Relaxed structures: SrCaZnAs2

Films of SrCaZnAs2 were cut with (010), (100) or (110) faces. Each has the bulk's composition, and bare surfaces. Indices refer to the conventional cell of the ordered crystal (Cmc21). The in-plane lattice was held at the bulk's, and all atoms relaxed.

SrCaZnAs2 (Cmc21), relaxed in PBEsol:
{"group": "Cmc2_1", "cell": {"a": 4.243, "b": 16.441, "c": 6.963}, "sites": [["As", "4a", 0, 0.1644, 0.0609], ["As", "4a", 0, 0.4396, 0.0235], ["Ca", "4a", 0, 0.0249, 0.8121], ["Sr", "4a", 0, 0.2027, 0.5011], ["Zn", "4a", 0, 0.4083, 0.6541]]}

SrCaZnAs2 (Cmc21), relaxed in r2SCAN+D4:
{"group": "Cmc2_1", "cell": {"a": 4.263, "b": 16.586, "c": 7.014}, "sites": [["As", "4a", 0, 0.164, 0.061], ["As", "4a", 0, 0.4401, 0.0223], ["Ca", "4a", 0, 0.0253, 0.8116], ["Sr", "4a", 0, 0.2024, 0.5021], ["Zn", "4a", 0, 0.4081, 0.6545]]}

The (010) surface of SrCaZnAs2 (Cmc21), 8.2 Å film, relaxed in HSE06:
10
Lattice="7.0879 0 0 0 4.2854 0 0 0 19.6653" pbc="T T F"
Sr 0.081 2.143 6.686
As 3.116 2.143 7.027
Zn 2.446 0 8.092
As 6.889 0 8.757
Ca 4.821 2.143 9.41
Ca 1.277 2.143 10.255
As 3.345 0 10.908
Zn 5.99 0 11.573
As 6.66 2.143 12.638
Sr 3.625 2.143 12.979

The (010) surface of SrCaZnAs2 (Cmc21), 8.2 Å film, relaxed in PBEsol:
10
Lattice="6.9632 0 0 0 4.2429 0 0 0 19.6653" pbc="T T F"
Sr 0.066 2.121 6.719
As 3.07 2.121 7.067
Zn 2.411 0 8.159
As 6.761 0 8.786
Ca 4.741 2.121 9.424
Ca 1.259 2.121 10.242
As 3.28 0 10.879
Zn 5.893 0 11.506
As 6.552 2.121 12.598
Sr 3.547 2.121 12.947

The (010) surface of SrCaZnAs2 (Cmc21), 8.2 Å film, relaxed in r2SCAN:
10
Lattice="7.0626 0 0 0 4.2723 0 0 0 19.6653" pbc="T T F"
Sr 0.068 2.136 6.682
As 3.11 2.136 7.043
Zn 2.431 0 8.097
As 6.871 0 8.763
Ca 4.812 2.136 9.417
Ca 1.28 2.136 10.249
As 3.34 0 10.902
Zn 5.963 0 11.568
As 6.642 2.136 12.622
Sr 3.599 2.136 12.983

The (010) surface of SrCaZnAs2 (Cmc21), 8.2 Å film, relaxed in r2SCAN+D4:
10
Lattice="7.0137 0 0 0 4.2633 0 0 0 19.6653" pbc="T T F"
Sr 0.047 2.132 6.678
As 3.101 2.132 7.041
Zn 2.419 0 8.094
As 6.824 0 8.763
Ca 4.782 2.132 9.424
Ca 1.275 2.132 10.241
As 3.317 0 10.902
Zn 5.926 0 11.571
As 6.608 2.132 12.625
Sr 3.553 2.132 12.987

The (100) surface of SrCaZnAs2 (Cmc21), 8.5 Å film, relaxed in HSE06:
40
Lattice="7.0879 0 0 0 16.6645 0 0 0 19.3645" pbc="T T F"
As 6.543 5.946 6.306
As 2.999 10.719 6.306
As 6.928 1.058 6.543
As 3.384 15.606 6.543
Zn 2.277 1.097 6.637
Sr 3.743 4.818 6.585
Ca 1.386 8.033 6.639
Ca 4.93 8.632 6.639
Sr 0.199 11.847 6.585
Zn 5.821 15.568 6.637
Sr 0.085 3.467 8.405
Sr 3.628 13.198 8.405
As 3.084 2.766 8.584
Zn 5.974 6.66 8.621
As 3.385 7.182 8.562
As 6.929 9.483 8.562
Zn 2.43 10.005 8.621
As 6.628 13.898 8.584
Ca 4.848 0.556 8.732
Ca 1.304 16.109 8.732
Ca 1.304 7.776 10.632
Ca 4.848 8.888 10.632
Zn 2.43 1.672 10.743
Zn 5.974 14.992 10.743
As 6.929 1.15 10.803
As 6.628 5.566 10.78
As 3.084 11.098 10.78
As 3.385 15.514 10.803
Sr 3.628 4.865 10.96
Sr 0.085 11.799 10.96
Ca 4.93 0.3 12.726
Zn 5.821 7.236 12.728
Zn 2.277 9.429 12.728
Ca 1.386 16.365 12.726
Sr 0.199 3.515 12.78
As 3.384 7.274 12.822
As 6.928 9.391 12.822
Sr 3.743 13.15 12.78
As 2.999 2.386 13.059
As 6.543 14.278 13.059

The (100) surface of SrCaZnAs2 (Cmc21), 8.5 Å film, relaxed in PBEsol:
40
Lattice="6.9632 0 0 0 16.4414 0 0 0 19.3645" pbc="T T F"
As 6.44 5.842 6.326
As 2.959 10.599 6.326
As 6.795 1.03 6.566
Sr 3.638 4.745 6.606
Ca 1.372 7.934 6.626
Ca 4.854 8.508 6.626
Sr 0.156 11.696 6.606
As 3.313 15.411 6.566
Zn 2.254 1.134 6.728
Zn 5.735 15.307 6.728
Sr 0.055 3.423 8.414
Sr 3.536 13.018 8.414
As 3.034 2.741 8.629
Zn 5.899 6.618 8.609
As 3.328 7.102 8.564
As 6.81 9.34 8.564
Zn 2.417 9.823 8.609
As 6.515 13.7 8.629
Ca 4.765 0.54 8.751
Ca 1.283 15.901 8.751
Ca 1.283 7.68 10.613
Ca 4.765 8.761 10.613
As 6.515 5.48 10.735
As 3.034 10.962 10.735
As 6.81 1.119 10.801
Zn 2.417 1.602 10.755
Zn 5.899 14.839 10.755
As 3.328 15.322 10.801
Sr 3.536 4.798 10.95
Sr 0.055 11.644 10.95
Zn 5.735 7.086 12.636
Zn 2.254 9.355 12.636
Ca 4.854 0.287 12.739
Ca 1.372 16.154 12.739
Sr 0.156 3.476 12.759
As 3.313 7.191 12.798
As 6.795 9.251 12.798
Sr 3.638 12.966 12.759
As 2.959 2.378 13.039
As 6.44 14.063 13.039

The (100) surface of SrCaZnAs2 (Cmc21), 8.5 Å film, relaxed in r2SCAN:
40
Lattice="7.0626 0 0 0 16.623 0 0 0 19.3645" pbc="T T F"
As 6.534 5.917 6.315
As 3.003 10.706 6.315
As 6.905 1.035 6.566
Sr 3.719 4.766 6.554
Ca 1.393 8.014 6.649
Ca 4.924 8.609 6.649
Sr 0.188 11.857 6.554
As 3.374 15.588 6.566
Zn 2.266 1.101 6.704
Zn 5.797 15.522 6.704
Sr 0.082 3.453 8.408
Sr 3.613 13.17 8.408
As 3.383 7.134 8.544
As 6.914 9.489 8.544
As 3.078 2.754 8.606
Zn 5.925 6.6 8.607
Zn 2.394 10.023 8.607
As 6.609 13.869 8.606
Ca 4.831 0.549 8.774
Ca 1.3 16.074 8.774
Ca 1.3 7.762 10.59
Ca 4.831 8.861 10.59
As 6.914 1.178 10.82
Zn 2.394 1.711 10.758
As 6.609 5.558 10.758
As 3.078 11.065 10.758
Zn 5.925 14.912 10.758
As 3.383 15.445 10.82
Sr 3.613 4.858 10.956
Sr 0.082 11.765 10.956
Ca 4.924 0.298 12.715
Zn 5.797 7.21 12.661
Zn 2.266 9.412 12.661
Ca 1.393 16.325 12.715
Sr 0.188 3.546 12.811
As 3.374 7.277 12.798
As 6.905 9.346 12.798
Sr 3.719 13.077 12.811
As 3.003 2.394 13.049
As 6.534 14.229 13.049

The (110) surface of SrCaZnAs2 (Cmc21), 8.2 Å film, relaxed in HSE06:
20
Lattice="7.0879 0 0 0 8.6033 0 0 0 21.0117" pbc="T T F"
Ca 1.216 8.403 6.583
As 6.692 6.159 6.782
Sr 3.754 5.557 7.234
Zn 5.814 8.031 8.12
As 6.959 1.701 8.161
Zn 2.318 2.031 8.396
As 3.369 8.325 8.52
Sr 0.109 4.552 9.41
As 3.169 3.878 9.644
Ca 4.853 1.661 10.277
Ca 1.309 0.488 10.734
As 6.713 6.874 11.368
Sr 3.652 6.2 11.602
As 6.913 2.427 12.491
Zn 5.862 0.118 12.616
As 3.415 0.448 12.851
Zn 2.271 2.721 12.892
Sr 0.21 5.195 13.778
As 3.148 4.593 14.229
Ca 4.76 2.349 14.429

The (110) surface of SrCaZnAs2 (Cmc21), 8.2 Å film, relaxed in PBEsol:
20
Lattice="6.9632 0 0 0 8.49 0 0 0 21.0117" pbc="T T F"
Ca 1.166 8.174 6.661
As 6.601 5.915 6.975
Sr 3.651 5.37 7.386
As 6.808 1.58 8.167
Zn 2.267 1.935 8.416
Zn 5.859 7.679 8.538
As 3.335 8.145 8.575
Sr 0.055 4.346 9.541
As 3.057 3.72 9.833
Ca 4.78 1.549 10.269
Ca 1.298 0.572 10.742
As 6.538 6.89 11.179
Sr 3.536 6.265 11.471
As 6.817 2.465 12.436
Zn 2.378 2.931 12.474
Zn 5.749 0.185 12.596
As 3.326 0.54 12.845
Sr 0.169 5.241 13.626
As 3.119 4.695 14.037
Ca 4.648 2.436 14.35

The (110) surface of SrCaZnAs2 (Cmc21), 8.2 Å film, relaxed in r2SCAN:
20
Lattice="7.0626 0 0 0 8.5816 0 0 0 21.0117" pbc="T T F"
Ca 1.223 8.427 6.57
As 6.675 6.182 6.775
Sr 3.727 5.561 7.203
Zn 5.781 8.053 8.067
As 6.935 1.711 8.174
Zn 2.305 2.03 8.417
As 3.363 8.321 8.513
Sr 0.101 4.561 9.399
As 3.172 3.881 9.613
Ca 4.835 1.661 10.276
Ca 1.303 0.483 10.736
As 6.703 6.844 11.399
Sr 3.633 6.164 11.613
As 6.894 2.404 12.499
Zn 5.837 0.113 12.595
As 3.403 0.432 12.838
Zn 2.249 2.671 12.945
Sr 0.195 5.163 13.808
As 3.143 4.543 14.237
Ca 4.754 2.298 14.441

The (110) surface of SrCaZnAs2 (Cmc21), 8.2 Å film, relaxed in r2SCAN+D4:
20
Lattice="7.0137 0 0 0 8.5627 0 0 0 21.0117" pbc="T T F"
Ca 1.215 8.376 6.576
As 6.643 6.117 6.812
Sr 3.681 5.51 7.226
Zn 5.767 7.976 8.137
As 6.88 1.684 8.161
Zn 2.294 2.007 8.412
As 3.34 8.27 8.538
Sr 0.079 4.51 9.439
As 3.145 3.842 9.65
Ca 4.807 1.628 10.277
Ca 1.301 0.511 10.734
As 6.652 6.859 11.362
Sr 3.586 6.191 11.573
As 6.847 2.431 12.473
Zn 5.801 0.131 12.6
As 3.373 0.455 12.851
Zn 2.26 2.725 12.875
Sr 0.174 5.191 13.786
As 3.136 4.584 14.199
Ca 4.722 2.325 14.436
